Relaxed structures: Fm-3m Al(110) on Pnma GdScO3(001)

4 cells of Al(110) on 1 of GdScO3(001), with [1-10] along [100]; the film is strained by +2.0% and −0.6% in the plane and −0.2% along its normal. The learned potential PET-MAD placed the film on the substrate, for up to three pairs of terminations. DFT then relaxed up to 6 Å on each side of the interface, with the rest of the substrate held and the rest of the film rigid, and the same atoms of each slab alone.

The interface (Al36Gd14O42Sc14), relaxed in r2SCAN+rVV10:
106
Lattice="5.7402 0 0 0 7.9097 0 0 0 44.8" pbc="T T F"
O 2.095 0.186 6.971
O 2.091 3.765 6.965
O 0.332 5.931 7.225
Gd 3.09 1.98 7.697
Sc 0.225 3.996 7.741
Gd 2.606 5.934 7.745
Sc 0.225 7.867 7.747
O 5.368 1.976 8.017
O 4.079 4.5 8.81
O 4.083 7.359 8.812
O 1.089 4.39 9.499
O 1.095 7.461 9.497
O 2.531 1.977 9.767
Gd 5.375 5.927 10.278
Sc 2.909 3.97 10.44
Sc 2.911 7.892 10.44
Gd 0.374 1.979 10.553
O 3.208 5.932 11.145
O 4.622 0.579 11.483
O 4.623 3.38 11.482
O 1.757 0.512 12.098
O 1.757 3.443 12.098
O 0.299 5.932 12.458
Gd 3.228 1.977 13.039
Sc 0 0 13.138
Sc 0 3.955 13.138
Gd 2.512 5.932 13.238
O 5.441 1.977 13.819
O 3.983 4.467 14.179
O 3.983 7.398 14.179
O 1.113 4.467 14.823
O 1.113 7.398 14.823
O 2.571 1.977 15.184
Gd 5.382 5.932 15.764
Sc 2.87 0 15.864
Sc 2.87 3.955 15.864
Gd 0.358 1.977 15.964
O 3.169 5.932 16.544
O 4.627 0.512 16.905
O 4.627 3.443 16.905
O 1.757 0.512 17.549
O 1.757 3.443 17.549
O 0.299 5.932 17.91
Gd 3.228 1.977 18.49
Sc 0 0 18.59
Sc 0 3.955 18.59
Gd 2.512 5.932 18.689
O 5.441 1.977 19.27
O 3.983 4.467 19.631
O 3.983 7.398 19.631
O 1.176 4.475 20.239
O 1.176 7.39 20.239
O 2.582 1.977 20.69
Gd 5.372 5.932 21.195
Sc 2.881 0.01 21.317
Sc 2.881 3.944 21.317
Gd 0.352 1.977 21.425
O 3.128 5.932 22.012
O 4.808 0.224 22.102
O 4.808 3.731 22.102
O 1.787 0.485 23.104
O 1.787 3.469 23.104
O 0.315 5.932 23.5
Sc 5.612 0.027 23.905
Sc 5.612 3.927 23.905
O 5.164 1.977 24.141
Gd 2.511 5.932 24.081
Gd 2.928 1.977 24.413
O 3.83 4.253 24.968
O 3.83 7.611 24.968
Al 3.996 4.096 26.73
Al 3.996 7.767 26.73
Al 1.092 3.982 26.854
Al 1.092 7.881 26.854
Al 2.591 1.977 27.949
Al 5.353 1.977 28.021
Al 2.528 5.931 28.133
Al 5.389 5.931 28.171
Al 1.095 0.036 29.56
Al 3.954 0.026 29.581
Al 1.095 3.918 29.56
Al 3.954 3.927 29.581
Al 2.501 1.977 30.962
Al 5.417 1.977 30.962
Al 2.498 5.932 30.962
Al 5.407 5.932 30.976
Al 1.088 0 32.446
Al 3.959 0 32.446
Al 1.088 3.954 32.446
Al 3.959 3.954 32.446
Al 2.524 1.975 33.873
Al 5.394 1.975 33.873
Al 2.524 5.93 33.873
Al 5.394 5.93 33.873
Al 1.09 3.953 35.24
Al 3.96 3.953 35.24
Al 1.09 7.907 35.24
Al 3.96 7.907 35.24
Al 2.525 1.975 36.702
Al 5.395 1.975 36.702
Al 2.525 5.93 36.702
Al 5.395 5.93 36.702
Al 1.09 3.95 38.008
Al 3.961 3.95 38.008
Al 1.09 7.905 38.008
Al 3.961 7.905 38.008

The strained slab of Fm-3m Al(110) alone (Al36), relaxed in r2SCAN+rVV10:
36
Lattice="5.7402 0 0 0 7.9097 0 0 0 25.6" pbc="T T F"
Al 1.08 3.951 7.147
Al 3.95 3.951 7.147
Al 1.08 7.906 7.147
Al 3.95 7.906 7.147
Al 2.515 1.974 8.434
Al 5.385 1.974 8.434
Al 2.515 5.929 8.435
Al 5.385 5.929 8.435
Al 1.08 3.952 9.916
Al 3.95 3.952 9.916
Al 1.08 7.907 9.916
Al 3.95 7.907 9.916
Al 2.514 1.975 11.314
Al 5.384 1.975 11.314
Al 2.514 5.929 11.314
Al 5.384 5.929 11.314
Al 1.079 3.952 12.795
Al 3.949 3.952 12.795
Al 1.079 7.907 12.795
Al 3.949 7.907 12.795
Al 2.514 1.973 14.223
Al 5.385 1.973 14.223
Al 2.514 5.928 14.223
Al 5.385 5.928 14.223
Al 1.08 3.951 15.589
Al 3.95 3.951 15.589
Al 1.08 7.905 15.589
Al 3.95 7.905 15.589
Al 2.515 1.973 17.051
Al 5.385 1.973 17.051
Al 2.515 5.928 17.051
Al 5.385 5.928 17.051
Al 1.081 3.948 18.357
Al 3.951 3.948 18.357
Al 1.081 7.903 18.357
Al 3.951 7.903 18.357
